Relaxed structures: Fm-3m TiC(100) on Pmn21 Cu2HgSiS4(010)

10 cells of TiC(100) on 2 of Cu2HgSiS4(010), with [011] along [001]; the film is strained by +2.1% and −0.9% in the plane and −0.1% along its normal. The learned potential PET-MAD placed the film on the substrate, for up to three pairs of terminations. DFT then relaxed up to 6 Å on each side of the interface, with the rest of the substrate held and the rest of the film rigid, and the same atoms of each slab alone.

The interface (60 C, 32 Cu, 16 Hg, 64 S, 16 Si and 60 Ti atoms), relaxed in r2SCAN+rVV10:
248
Lattice="6.249 0 0 0 15.1601 0 0 0 50.4" pbc="T T F"
S 5.369 1.705 6.821
S 5.364 5.898 6.813
S 5.369 9.285 6.821
S 5.364 13.478 6.813
S 2.037 0.006 7.452
S 2.037 7.586 7.452
Cu 3.298 1.817 7.585
Cu 3.294 5.772 7.579
Cu 3.298 9.397 7.585
Cu 3.294 13.352 7.579
Si 6.166 0.009 7.823
Si 6.166 7.589 7.823
Hg 6.185 3.809 7.999
Hg 6.185 11.389 7.999
S 2.499 3.794 8.215
S 2.499 11.374 8.215
Hg 3.177 0.004 9.91
S 5.726 0.001 9.947
Hg 3.177 7.584 9.91
S 5.726 7.581 9.947
Si 3.098 3.795 10.273
Si 3.098 11.375 10.273
S 5.227 3.791 10.431
S 5.227 11.371 10.431
Cu 0.001 1.874 11.13
Cu 0.004 5.706 11.127
Cu 0.001 9.454 11.13
Cu 0.004 13.286 11.127
S 2.275 2.069 11.24
S 2.279 5.523 11.239
S 2.275 9.649 11.24
S 2.279 13.103 11.239
S 5.402 1.689 13.265
S 5.402 5.891 13.265
S 5.402 9.269 13.265
S 5.402 13.471 13.265
Cu 3.132 1.909 13.362
Cu 3.132 5.671 13.362
Cu 3.132 9.489 13.362
Cu 3.132 13.251 13.362
S 2.106 0 14.093
S 2.106 7.58 14.093
Si 6.225 0 14.29
Si 6.225 7.58 14.29
Hg 0.042 3.79 14.474
S 2.578 3.79 14.543
Hg 0.042 11.37 14.474
S 2.578 11.37 14.543
Hg 3.166 0 16.441
S 5.702 0 16.372
Hg 3.166 7.58 16.441
S 5.702 7.58 16.372
Si 3.1 3.79 16.625
Si 3.1 11.37 16.625
S 5.23 3.79 16.822
S 5.23 11.37 16.822
Cu 0.008 1.881 17.553
S 2.277 2.101 17.65
S 2.277 5.479 17.65
Cu 0.008 5.699 17.553
Cu 0.008 9.461 17.553
S 2.277 9.681 17.65
S 2.277 13.059 17.65
Cu 0.008 13.279 17.553
S 5.402 1.689 19.685
S 5.402 5.891 19.685
S 5.402 9.269 19.685
S 5.402 13.471 19.685
Cu 3.132 1.909 19.781
Cu 3.132 5.671 19.781
Cu 3.132 9.489 19.781
Cu 3.132 13.251 19.781
S 2.106 0 20.512
S 2.106 7.58 20.512
Si 6.225 0 20.71
Si 6.225 7.58 20.71
Hg 0.042 3.79 20.893
Hg 0.042 11.37 20.893
S 2.578 3.79 20.963
S 2.578 11.37 20.963
S 5.702 0 22.791
S 5.702 7.58 22.791
Hg 3.166 0 22.861
Hg 3.166 7.58 22.861
Si 3.1 3.79 23.044
Si 3.1 11.37 23.044
S 5.23 3.79 23.242
S 5.23 11.37 23.242
Cu 0.008 1.881 23.973
Cu 0.008 5.699 23.973
Cu 0.008 9.461 23.973
Cu 0.008 13.279 23.973
S 2.277 2.101 24.069
S 2.277 5.479 24.069
S 2.277 9.681 24.069
S 2.277 13.059 24.069
S 5.433 5.878 26.04
S 5.417 1.69 26.123
Cu 3.184 5.717 26.148
S 5.441 9.328 26.147
Cu 3.14 1.851 26.198
Cu 3.172 9.491 26.194
Cu 3.137 13.307 26.209
S 5.423 13.442 26.163
S 2.135 7.582 26.856
Si 0.037 7.579 27.027
S 2.107 0.007 27.057
S 2.63 3.824 27.238
Si 6.215 15.158 27.154
Hg 0.087 3.829 27.317
S 2.513 11.377 27.271
Hg 6.21 11.391 27.658
S 5.61 7.152 29.038
Hg 3.43 8.123 29.19
S 5.556 0.069 29.25
Si 3.082 3.983 29.318
Si 2.973 11.345 29.356
Hg 3.035 0.099 29.526
S 5.177 3.613 29.649
S 5.016 11.346 29.881
S 2.234 5.763 30.082
S 1.858 9.662 30.169
S 2.093 2.373 30.281
S 2.046 13.004 30.275
Cu 6.191 1.671 30.842
Cu 0.275 4.904 30.926
Cu 0.264 7.824 30.902
Cu 0.034 13.897 30.895
C 0.334 1.705 32.801
C 0.364 4.748 32.841
Ti 1.981 6.239 32.83
C 0.372 7.804 32.79
C 3.512 7.789 32.812
Ti 1.947 9.339 32.832
C 0.365 10.835 32.847
C 0.335 13.849 32.823
Ti 5.013 0.198 32.945
C 3.499 1.696 32.894
Ti 1.968 3.198 32.87
Ti 5.033 3.244 32.92
C 3.51 4.73 32.859
Ti 5.027 6.281 32.937
Ti 5.037 9.329 32.927
C 3.498 10.835 32.855
Ti 1.934 12.342 32.861
Ti 5.035 12.311 32.916
C 3.489 13.873 32.873
Ti 1.949 0.199 32.958
C 1.917 0.202 34.992
C 5.055 0.203 35.008
Ti 0.359 1.725 35.008
Ti 3.488 1.727 35.038
C 1.927 3.233 34.981
C 5.057 3.236 34.991
Ti 0.381 4.757 34.988
Ti 3.482 4.753 35.018
C 1.934 6.272 34.965
C 5.058 6.276 34.978
Ti 0.388 7.791 34.987
Ti 3.479 7.792 35.003
C 1.93 9.301 34.977
C 5.055 9.302 34.979
Ti 0.378 10.818 35.007
Ti 3.477 10.819 35.017
C 1.926 12.334 34.99
C 5.05 12.334 34.992
Ti 0.358 13.84 35.011
Ti 3.484 13.835 35.032
C 0.365 1.724 37.143
C 0.367 4.756 37.141
C 3.492 4.757 37.144
Ti 1.927 6.27 37.147
Ti 5.058 6.274 37.148
C 0.368 7.785 37.134
C 3.494 7.786 37.14
Ti 5.054 9.299 37.149
C 0.365 10.817 37.145
C 3.492 10.816 37.148
C 0.364 13.848 37.147
Ti 1.924 0.205 37.163
Ti 5.054 0.204 37.153
C 3.487 1.722 37.152
Ti 1.925 3.239 37.156
Ti 5.059 3.245 37.152
Ti 1.927 9.3 37.15
Ti 1.925 12.333 37.157
Ti 5.054 12.327 37.156
C 3.486 13.85 37.151
C 1.929 0.204 39.312
C 5.053 0.204 39.312
Ti 0.366 1.724 39.304
Ti 3.49 1.724 39.304
C 1.929 3.236 39.312
C 5.053 3.236 39.312
Ti 0.366 4.755 39.304
Ti 3.49 4.755 39.304
C 1.929 6.268 39.312
C 5.053 6.268 39.312
Ti 0.366 7.788 39.304
Ti 3.49 7.788 39.304
C 1.929 9.3 39.312
C 5.053 9.3 39.312
Ti 0.366 10.82 39.304
Ti 3.49 10.82 39.304
C 1.929 12.332 39.312
C 5.053 12.332 39.312
Ti 0.366 13.852 39.304
Ti 3.49 13.852 39.304
Ti 1.928 0.207 41.444
Ti 5.053 0.207 41.444
Ti 1.928 3.239 41.444
Ti 5.053 3.239 41.444
Ti 1.928 6.271 41.444
Ti 5.053 6.271 41.444
Ti 1.928 9.303 41.444
Ti 5.053 9.303 41.444
Ti 1.928 12.335 41.444
Ti 5.053 12.335 41.444
C 0.365 1.72 41.459
C 3.489 1.72 41.459
C 0.365 4.752 41.459
C 3.489 4.752 41.459
C 0.365 7.784 41.459
C 3.489 7.784 41.459
C 0.365 10.816 41.459
C 3.489 10.816 41.459
C 0.365 13.848 41.459
C 3.489 13.848 41.459
Ti 0.366 1.722 43.526
Ti 3.49 1.722 43.526
Ti 0.366 4.754 43.526
Ti 3.49 4.754 43.526
Ti 0.366 7.786 43.526
Ti 3.49 7.786 43.526
Ti 0.366 10.818 43.526
Ti 3.49 10.818 43.526
Ti 0.366 13.85 43.526
Ti 3.49 13.85 43.526
C 1.928 0.205 43.624
C 5.053 0.205 43.624
C 1.928 3.237 43.624
C 5.053 3.237 43.624
C 1.928 6.269 43.624
C 5.053 6.269 43.624
C 1.928 9.301 43.624
C 5.053 9.301 43.624
C 1.928 12.333 43.624
C 5.053 12.333 43.624

The strained slab of Fm-3m TiC(100) alone (60 C and 60 Ti atoms), relaxed in r2SCAN+rVV10:
120
Lattice="6.249 0 0 0 15.1601 0 0 0 24" pbc="T T F"
C 0.372 1.721 6.589
C 3.496 1.721 6.589
C 0.372 4.753 6.589
C 3.496 4.753 6.589
C 0.372 7.785 6.589
C 3.496 7.785 6.589
C 0.372 10.818 6.589
C 3.496 10.818 6.589
C 0.372 13.85 6.589
C 3.496 13.85 6.589
Ti 1.934 0.206 6.691
Ti 5.059 0.206 6.691
Ti 1.934 3.238 6.691
Ti 5.059 3.238 6.691
Ti 1.934 6.27 6.691
Ti 5.059 6.27 6.691
Ti 1.934 9.302 6.691
Ti 5.059 9.302 6.691
Ti 1.934 12.334 6.691
Ti 5.059 12.334 6.691
C 1.934 0.205 8.758
C 5.059 0.205 8.758
Ti 0.372 1.722 8.788
Ti 3.497 1.722 8.788
C 1.934 3.237 8.758
C 5.059 3.237 8.758
Ti 0.372 4.754 8.788
Ti 3.497 4.754 8.788
C 1.934 6.269 8.758
C 5.059 6.269 8.758
Ti 0.372 7.786 8.788
Ti 3.497 7.786 8.788
C 1.934 9.302 8.758
C 5.059 9.302 8.758
Ti 0.372 10.818 8.788
Ti 3.497 10.818 8.788
C 1.934 12.334 8.758
C 5.059 12.334 8.758
Ti 0.372 13.85 8.788
Ti 3.497 13.85 8.788
Ti 1.935 0.205 10.928
Ti 5.059 0.205 10.928
C 0.372 1.721 10.912
C 3.497 1.721 10.912
Ti 1.935 3.237 10.928
Ti 5.059 3.237 10.928
C 0.372 4.753 10.912
C 3.497 4.753 10.912
Ti 1.935 6.269 10.928
Ti 5.059 6.269 10.928
C 0.372 7.785 10.912
C 3.497 7.785 10.912
Ti 1.935 9.302 10.928
Ti 5.059 9.302 10.928
C 0.372 10.817 10.912
C 3.497 10.817 10.912
Ti 1.935 12.334 10.928
Ti 5.059 12.334 10.928
C 0.372 13.849 10.912
C 3.497 13.849 10.912
C 1.935 0.203 13.083
C 5.06 0.203 13.083
Ti 0.372 1.723 13.075
Ti 3.497 1.723 13.075
C 1.935 3.236 13.083
C 5.06 3.236 13.083
Ti 0.372 4.755 13.075
Ti 3.497 4.755 13.075
C 1.935 6.268 13.083
C 5.06 6.268 13.083
Ti 0.372 7.787 13.075
Ti 3.497 7.787 13.075
C 1.935 9.3 13.083
C 5.06 9.3 13.083
Ti 0.372 10.819 13.075
Ti 3.497 10.819 13.075
C 1.935 12.332 13.083
C 5.06 12.332 13.083
Ti 0.372 13.851 13.075
Ti 3.497 13.851 13.075
Ti 1.935 0.207 15.215
Ti 5.059 0.207 15.215
C 0.371 1.72 15.23
C 3.496 1.72 15.23
Ti 1.935 3.239 15.215
Ti 5.059 3.239 15.215
C 0.371 4.752 15.23
C 3.496 4.752 15.23
Ti 1.935 6.271 15.215
Ti 5.059 6.271 15.215
C 0.371 7.784 15.23
C 3.496 7.784 15.23
Ti 1.935 9.303 15.215
Ti 5.059 9.303 15.215
C 0.371 10.816 15.23
C 3.496 10.816 15.23
Ti 1.935 12.335 15.215
Ti 5.059 12.335 15.215
C 0.371 13.848 15.23
C 3.496 13.848 15.23
Ti 0.372 1.721 17.297
Ti 3.497 1.721 17.297
Ti 0.372 4.753 17.297
Ti 3.497 4.753 17.297
Ti 0.372 7.785 17.297
Ti 3.497 7.785 17.297
Ti 0.372 10.818 17.297
Ti 3.497 10.818 17.297
Ti 0.372 13.85 17.297
Ti 3.497 13.85 17.297
C 1.935 0.204 17.395
C 5.059 0.204 17.395
C 1.935 3.236 17.395
C 5.059 3.236 17.395
C 1.935 6.268 17.395
C 5.059 6.268 17.395
C 1.935 9.3 17.395
C 5.059 9.3 17.395
C 1.935 12.332 17.395
C 5.059 12.332 17.395
